Relaxed surfaces of Na5NdO4 (Immm)

Miller indices refer to the conventional cell with roughly a = 3.6 Å, b = 6.5 Å, c = 13.2 Å. A slab's termination, or an adsorbate's site, needn't be the most stable one. Unless it was free, the lattice is the bulk crystal's, which may come from another functional.

A (011) slab (30 Na, 6 Nd and 24 O atoms), relaxed in r2SCAN:
60
Lattice="7.2295 0 0 1.8074 7.243 0 0 0 32.7549" pbc="T T F"
Na 7.222 0.181 7.89
Na 1.789 3.092 8.596
Na 5.443 3.133 8.59
O 1.696 0.815 9.128
O 5.531 0.83 9.13
O 3.608 3.668 9.748
O 7.239 3.707 9.807
Na 3.628 5.968 10.184
Na 7.222 5.971 10.218
Nd 3.615 1.372 10.511
Nd 7.231 1.447 10.725
Na 1.837 4.174 11.226
Na 5.395 4.166 11.211
O 5.418 6.451 11.694
O 1.812 6.456 11.761
O 1.857 2.058 12.057
O 5.374 2.058 12.056
Na 1.84 0 12.953
Na 5.39 0.002 12.955
Na 3.614 2.756 13.484
Na 7.233 2.797 13.547
Na 1.806 5.678 14.065
Na 5.424 5.654 14.067
O 5.429 3.562 14.95
O 1.8 3.566 14.951
O 3.619 6.476 15.305
O 7.225 6.477 15.309
Na 1.807 1.536 16
Na 5.423 1.535 16.001
Nd 3.614 4.241 16.363
Nd 7.23 4.255 16.392
Na 1.808 6.961 16.754
Na 5.421 6.962 16.754
O 3.619 2.02 17.446
O 7.225 2.02 17.449
O 1.815 4.93 17.804
O 5.415 4.934 17.805
Na 1.808 2.818 18.69
Na 5.421 2.842 18.688
Na 3.612 5.699 19.208
Na 7.23 5.74 19.271
Na 3.647 1.251 19.8
Na 7.197 1.253 19.802
O 1.758 6.438 20.698
O 5.47 6.439 20.699
O 1.803 2.04 20.994
O 5.426 2.046 21.061
Na 1.777 4.322 21.529
Na 5.449 4.33 21.544
Nd 3.613 7.049 22.03
Nd 7.229 7.124 22.244
Na 3.622 2.525 22.537
Na 7.217 2.528 22.571
O 3.605 4.789 22.948
O 7.236 4.828 23.007
O 0.112 0.438 23.627
O 3.506 0.423 23.624
Na 1.826 5.404 24.159
Na 5.401 5.363 24.165
Na 1.815 1.072 24.865

A (011) slab (15 Na, 3 Nd and 12 O atoms), relaxed in r2SCAN with the first 14 atoms held:
30
Lattice="3.6147 0 0 1.8074 7.243 0 0 0 32.2382" pbc="T T F"
O 1.807 2.114 12.048
Na 1.807 0.039 12.988
Na 3.615 2.832 13.505
Na 1.807 5.625 14.022
O 1.807 3.55 14.962
O 3.615 6.471 15.282
Na 1.807 1.541 16.035
Nd 3.615 4.248 16.377
Na 1.807 6.955 16.72
O 3.615 2.026 17.473
O 1.807 4.946 17.793
Na 1.807 2.871 18.733
Na 3.615 5.664 19.25
Na 3.615 1.214 19.767
Na 3.615 0.348 7.702
Na 1.807 3.265 8.531
O 1.807 0.866 9.015
O 3.615 3.734 9.813
Na 3.615 6.03 10.203
Nd 3.615 1.498 10.647
Na 1.807 4.236 11.211
O 1.807 6.529 11.682
O 1.807 6.374 20.594
O 1.807 2.049 20.979
Na 1.807 4.308 21.587
Nd 3.615 7.074 22.129
Na 3.615 2.509 22.69
O 3.615 4.819 22.973
O 3.615 0.363 23.442
Na 1.807 5.443 24.239

A (001) slab (10 Na, 2 Nd and 8 O atoms), relaxed in r2SCAN with the first 7 atoms held:
20
Lattice="3.6147 0 0 0 6.4051 0 0 0 26.2361" pbc="T T F"
Na 0 0 11.98
O 1.807 1.625 11.98
Nd 0 3.203 11.98
O 1.807 4.78 11.98
Na 1.807 1.698 14.257
Na 1.807 4.707 14.257
O 0 3.203 14.457
Na 0 1.367 7.788
Na 0 5.039 7.788
O 1.807 0 8.113
O 0 3.203 9.458
Na 1.807 1.712 9.712
Na 1.807 4.693 9.712
O 1.807 0 16
Na 0 1.594 16.239
Na 0 4.811 16.239
Nd 1.807 0 18.335
O 0 1.53 18.491
O 0 4.875 18.491
Na 1.807 3.203 18.893

A (015) slab (50 Na, 10 Nd and 40 O atoms), relaxed in r2SCAN:
100
Lattice="7.2295 0 0 1.8074 17.2804 0 0 0 27.5598" pbc="T T F"
Na 7.229 0.435 7.331
Na 3.615 12.35 8.278
Na 7.23 12.351 8.281
O 1.674 1.436 8.373
O 5.555 1.436 8.373
Na 1.806 9.034 8.732
Na 5.424 9.037 8.731
Nd 3.615 2.7 8.954
O 1.808 13.593 9.003
O 5.422 13.529 9.063
Nd 7.23 2.933 9.152
Na 3.653 14.949 9.168
Na 7.192 14.949 9.168
O 3.611 10.226 9.329
O 7.234 10.232 9.332
O 1.874 4.324 9.438
O 5.355 4.324 9.438
Na 3.615 5.953 9.786
Na 7.228 6.068 9.835
Na 1.811 11.503 10.136
Na 5.419 11.481 10.133
Na 1.773 0.643 10.487
Na 5.457 0.644 10.487
O 1.797 7.555 10.607
O 5.433 7.56 10.6
Na 1.808 14.498 11.115
Na 5.423 14.469 11.146
O 3.615 2.027 11.153
O 7.229 2.117 11.289
Nd 3.613 8.94 11.383
Nd 7.231 8.963 11.397
Na 1.872 3.601 11.601
Na 5.357 3.603 11.6
O 3.61 15.894 11.554
O 7.236 15.894 11.554
O 1.812 10.348 12.115
O 5.418 10.353 12.11
Na 5.423 17.169 12.301
Na 1.808 17.192 12.356
Na 3.617 11.87 12.624
Na 7.227 11.879 12.623
Na 1.808 6.623 12.821
Na 5.422 6.626 12.82
O 1.807 13.401 13.121
O 5.423 13.394 13.153
Na 3.619 3.045 13.484
Na 7.226 3.082 13.463
O 3.626 7.92 13.678
O 7.218 7.922 13.684
Nd 3.612 14.836 13.779
Nd 7.232 14.84 13.781
O 1.819 4.473 13.876
O 5.411 4.476 13.882
Na 1.811 9.314 14.097
Na 5.418 9.351 14.075
O 1.808 16.275 14.439
O 5.421 16.282 14.407
Na 3.615 5.77 14.74
Na 7.229 5.772 14.739
Na 1.81 0.517 14.937
Na 5.419 0.526 14.936
Na 1.807 12.484 15.203
Na 5.421 12.507 15.258
O 7.225 2.048 15.444
O 3.619 2.043 15.45
Na 3.68 8.793 15.96
Na 7.165 8.795 15.959
O 3.609 13.782 16.006
O 7.234 13.782 16.006
Nd 1.805 3.433 16.163
Nd 5.423 3.455 16.177
O 1.808 10.279 16.271
O 5.422 10.369 16.406
Na 1.807 15.178 16.445
Na 5.421 15.207 16.413
O 3.604 4.836 16.96
O 7.24 4.84 16.953
Na 3.58 11.752 17.073
Na 7.264 11.753 17.073
Na 3.618 0.914 17.427
Na 7.226 0.893 17.424
Na 1.808 6.327 17.725
Na 5.422 6.443 17.774
O 3.682 8.072 18.122
O 7.163 8.072 18.122
O 1.803 2.164 18.228
O 5.426 2.17 18.231
Nd 1.807 9.462 18.408
Na 3.652 14.727 18.392
Na 7.191 14.727 18.392
O 5.422 16.147 18.497
Nd 5.422 9.696 18.606
O 1.807 16.083 18.557
Na 3.612 3.359 18.829
Na 7.231 3.362 18.828
O 3.481 10.959 19.187
O 7.363 10.96 19.187
Na 1.807 0.045 19.279
Na 5.422 0.045 19.282
Na 1.808 11.961 20.229

A (121) slab (25 Na, 5 Nd and 20 O atoms), relaxed in r2SCAN:
50
Lattice="7.4651 0 0 -2.9669 8.5474 0 0 0 25.9185" pbc="T T F"
Na 5.756 0.53 7.769
Na 0.324 4.509 7.929
O -0.731 2.558 8.007
Nd 1.371 1.627 8.281
O 2.491 3.901 8.272
O -2.653 8.12 8.291
Na 3.702 6.132 8.357
Na 4.448 2.733 8.542
O 3.548 0.469 8.703
Na -0.724 7.145 8.681
O 0.047 5.383 10.105
Na -0.854 3.117 10.202
Na 1.343 7.37 10.277
O 1.196 2.107 10.519
Na 7.454 0.013 10.612
Nd 2.279 4.266 10.561
O 3.364 6.402 10.635
Na 3.214 1.143 10.907
O 4.398 3.14 11.056
Na 5.319 5.309 11.076
Na 0.057 5.814 12.471
O 0.966 7.995 12.514
Na 5.176 1.437 12.646
O 2.004 4.728 12.944
O 7.211 0.465 12.975
Na 0.875 2.597 12.959
Nd 3.124 6.871 12.959
Na 4.04 3.757 13.272
O 5.283 5.747 13.405
Na -1.273 7.927 13.447
Na 0.929 8.432 14.843
O 4.818 2.054 14.862
Na 6.002 4.051 15.011
Na 1.762 5.181 15.307
O 2.885 7.339 15.284
Nd 6.937 0.928 15.357
O 0.554 3.087 15.399
Na 4.905 6.371 15.642
Na 2.605 2.077 15.716
O -1.263 8.358 15.813
O 5.668 4.725 17.215
Na -0.493 6.596 17.238
Na 4.768 2.46 17.376
O 6.724 1.293 17.647
Nd 0.38 3.567 17.637
O 1.437 5.621 17.628
Na 2.546 7.609 17.561
O 2.481 2.636 17.911
Na 1.427 0.684 17.989
Na 3.459 4.663 18.149
